Relaxed structures from a DFT study of Sc on Cd's site at the I2 stacking fault on (0001) in CdS (P63mc)

They can include metastable forms and reference structures, such as a clean host or a free molecule. Learned potentials proposed many of the starting structures, and made any amorphous part.

A guest at one site (Cd95S96Sc, charge +1), relaxed in r2SCAN:
192
Lattice="12.4917 -7.2121 0 0 14.4242 0 -2.082 -1.202 27.0713" pbc="T T T"
Cd 6.246 -3.606 0
Cd 10.41 -3.57 0.005
Cd 4.194 -0.018 0.005
Cd 2.081 3.643 0.005
Cd 6.245 3.606 0
Cd 10.378 3.589 0.005
Cd 0 7.214 0
Cd 8.297 7.194 0.005
Cd 2.113 10.801 0.006
S 0 0 2.441
S 6.248 -3.607 2.54
S 10.414 -3.605 2.54
S 4.162 -0.004 2.54
S 8.328 0.001 2.534
S 2.077 3.607 2.54
S 6.243 3.605 2.541
S 10.407 3.61 2.54
S 0 7.215 2.54
S 4.164 7.213 2.534
S 8.329 7.208 2.54
S 2.084 10.822 2.54
Cd 10.384 -5.995 3.389
Cd 4.173 -2.409 3.395
Cd 8.324 -2.399 3.388
Cd 2.107 1.217 3.389
Cd 6.251 1.203 3.388
Cd 10.407 1.197 3.388
Cd 0 4.819 3.395
Cd 4.167 4.813 3.388
Cd 8.318 4.803 3.395
Cd 2.084 8.409 3.388
Cd 6.24 8.415 3.387
Cd 0 11.991 3.389
S 10.419 -6.015 5.914
S 4.163 -2.403 5.93
S 8.329 -2.405 5.926
S 2.073 1.197 5.914
S 6.244 1.202 5.926
S 10.41 1.204 5.926
S 0 4.808 5.93
S 4.162 4.808 5.926
S 8.328 4.809 5.93
S 2.081 8.416 5.926
S 6.247 8.414 5.926
S 0 12.031 5.914
Cd 6.247 -3.607 6.773
Cd 10.409 -3.606 6.77
Cd 0 0 6.788
Cd 4.163 0.001 6.77
Cd 8.328 0 6.772
Cd 2.082 3.606 6.77
Cd 6.244 3.606 6.773
Cd 10.41 3.606 6.77
Cd 0 7.214 6.773
Cd 4.164 7.213 6.772
Cd 8.328 7.213 6.77
Cd 2.081 10.819 6.77
S 6.245 -3.605 9.314
S 10.409 -3.609 9.31
S 0 0.001 9.321
S 4.162 0.002 9.31
S 8.328 0 9.313
S 2.082 3.604 9.31
S 6.247 3.607 9.314
S 10.412 3.608 9.311
S 0 7.212 9.314
S 4.164 7.213 9.313
S 8.33 7.214 9.311
S 2.079 10.82 9.31
Cd 4.162 -2.403 10.149
Cd 0 4.807 10.149
Cd 8.329 4.81 10.149
Cd 10.408 -6.009 10.158
Cd 8.328 -2.404 10.15
Cd 2.084 1.204 10.158
Cd 6.245 1.203 10.15
Cd 10.41 1.203 10.151
Cd 4.164 4.808 10.15
Cd 2.082 8.415 10.15
Cd 6.246 8.415 10.151
Cd 0 12.019 10.158
S 10.41 -6.01 12.702
S 4.163 -2.403 12.696
S 8.329 -2.404 12.697
S 2.083 1.203 12.702
S 6.246 1.203 12.697
S 10.41 1.203 12.698
S 0 4.808 12.696
S 4.164 4.809 12.697
S 8.329 4.809 12.696
S 2.082 8.416 12.697
S 6.246 8.415 12.698
S -0.001 12.021 12.702
Cd 8.327 -4.807 13.534
Cd 2.083 -1.202 13.535
Cd 6.246 -1.202 13.531
Cd 10.41 -1.202 13.533
Cd 0 2.406 13.535
Cd 4.166 2.406 13.535
Cd 8.328 2.405 13.532
Cd 2.082 6.011 13.531
Cd 6.246 6.01 13.532
Cd 10.409 6.01 13.538
Cd 0 9.616 13.534
Cd 4.164 9.617 13.533
S 8.328 -4.808 16.086
S 2.081 -1.201 16.087
S 6.246 -1.201 16.083
S 10.41 -1.202 16.085
S -0.001 2.404 16.087
S 4.165 2.406 16.087
S 8.328 2.406 16.084
S 2.082 6.011 16.083
S 6.247 6.011 16.084
S 10.41 6.011 16.09
S -0.001 9.617 16.086
S 4.163 9.617 16.085
Cd 6.246 -3.605 16.913
Cd 10.409 -3.606 16.916
Cd 0.001 0.001 16.918
Cd 4.164 0 16.913
Cd 8.328 0.001 16.912
Cd 2.082 3.607 16.913
Cd 6.247 3.608 16.916
Cd 10.41 3.606 16.917
Cd 0 7.213 16.913
Cd 4.164 7.212 16.912
Cd 8.327 7.213 16.918
Cd 2.081 10.819 16.916
S 6.248 -3.606 19.469
S 10.41 -3.607 19.473
S 0 0.001 19.476
S 4.163 -0.001 19.469
S 8.327 0.003 19.468
S 2.08 3.607 19.469
S 6.248 3.608 19.473
S 10.41 3.606 19.476
S 0.001 7.215 19.469
S 4.165 7.211 19.468
S 8.327 7.213 19.476
S 2.08 10.82 19.473
Cd 8.327 -4.806 20.293
Cd 2.083 -1.201 20.293
Cd 6.246 -1.201 20.287
Cd 10.41 -1.2 20.283
Cd 0.001 2.406 20.293
Cd 4.163 2.404 20.283
Cd 8.327 2.403 20.293
Cd 2.082 6.011 20.287
Cd 6.244 6.011 20.293
Cd 10.41 6.011 20.285
Cd 0 9.615 20.293
Cd 4.165 9.616 20.283
S 6.246 -1.201 22.846
S 10.41 -1.201 22.841
S 4.164 2.405 22.841
S 2.082 6.011 22.846
S 4.164 9.617 22.841
S 8.326 -4.808 22.858
S 2.082 -1.2 22.858
S 0.001 2.404 22.858
S 8.329 2.404 22.858
S 6.246 6.012 22.858
S 10.41 6.011 22.859
S -0.002 9.616 22.858
Cd 0.006 0.004 23.644
Cd 10.41 3.6 23.645
Cd 8.322 7.216 23.644
Cd 6.239 -3.602 23.668
Cd 10.41 -3.599 23.664
Cd 4.17 0.005 23.668
Cd 8.329 -0.007 23.668
Cd 2.089 3.61 23.668
Cd 6.24 3.603 23.664
Cd -0.001 7.205 23.668
Cd 4.158 7.217 23.668
Cd 2.088 10.815 23.664
S 6.248 -3.613 26.224
S 10.409 -3.606 26.22
S 4.156 0.002 26.224
S 8.333 0.006 26.224
S 2.08 3.599 26.224
S 6.246 3.607 26.22
S -0.005 7.218 26.224
S 4.171 7.214 26.224
S 2.081 10.819 26.22
S -0.059 -0.033 26.258
S 10.41 3.674 26.258
S 8.386 7.179 26.258
Sc 10.41 6.011 27.048
Cd 6.246 -1.201 27.061
Cd 2.082 6.011 27.061
